Relaxed crystal structures

Ti2Ru3Sb (P-3m1), relaxed in r2SCAN:
{"group": "P-3m1", "cell": {"a": 4.378, "c": 5.448}, "sites": [["Sb", "1a", 0, 0, 0], ["Ru", "1b", 0, 0, 0.5], ["Ru", "2d", "1/3", "2/3", 0.1857], ["Ti", "2d", "1/3", "2/3", 0.6673]]}

Ti2Fe3Sb (P-3m1), relaxed in PBEsol:
{"group": "P-3m1", "cell": {"a": 4.168, "c": 5.183}, "sites": [["Sb", "1a", 0, 0, 0], ["Fe", "1b", 0, 0, 0.5], ["Fe", "2d", "1/3", "2/3", 0.19], ["Ti", "2d", "1/3", "2/3", 0.669]]}

Ti6Ru8Sb3 (P3m1), relaxed in r2SCAN:
{"group": "P3m1", "cell": {"a": 4.357, "c": 16.131}, "sites": [["Sb", "1a", 0, 0, 0], ["Ti", "1c", "2/3", "1/3", 0.1009], ["Ru", "1a", 0, 0, 0.1634], ["Sb", "1b", "1/3", "2/3", 0.2092], ["Ru", "1c", "2/3", "1/3", 0.2752], ["Ti", "1a", 0, 0, 0.3292], ["Ru", "1b", "1/3", "2/3", 0.3832], ["Ti", "1c", "2/3", "1/3", 0.4371], ["Ru", "1a", 0, 0, 0.4921], ["Ti", "1b", "1/3", "2/3", 0.5462], ["Ru", "1c", "2/3", "1/3", 0.6027], ["Sb", "1a", 0, 0, 0.6611], ["Ru", "1b", "1/3", "2/3", 0.7218], ["Ti", "1c", "2/3", "1/3", 0.7729], ["Ru", "1a", 0, 0, 0.8274], ["Ti", "1b", "1/3", "2/3", 0.8904], ["Ru", "1c", "2/3", "1/3", 0.934]]}

Ti3Ru4Sb2 (R3m), relaxed in r2SCAN:
{"group": "R3m", "cell": {"a": 4.354, "c": 26.785}, "sites": [["Sb", "3a", 0, 0, 0], ["Ti", "3a", 0, 0, 0.3941], ["Ru", "3a", 0, 0, 0.0986], ["Sb", "3a", 0, 0, 0.7934], ["Ru", "3a", 0, 0, 0.5007], ["Ti", "3a", 0, 0, 0.1972], ["Ru", "3a", 0, 0, 0.896], ["Ti", "3a", 0, 0, 0.6006], ["Ru", "3a", 0, 0, 0.2944]]}
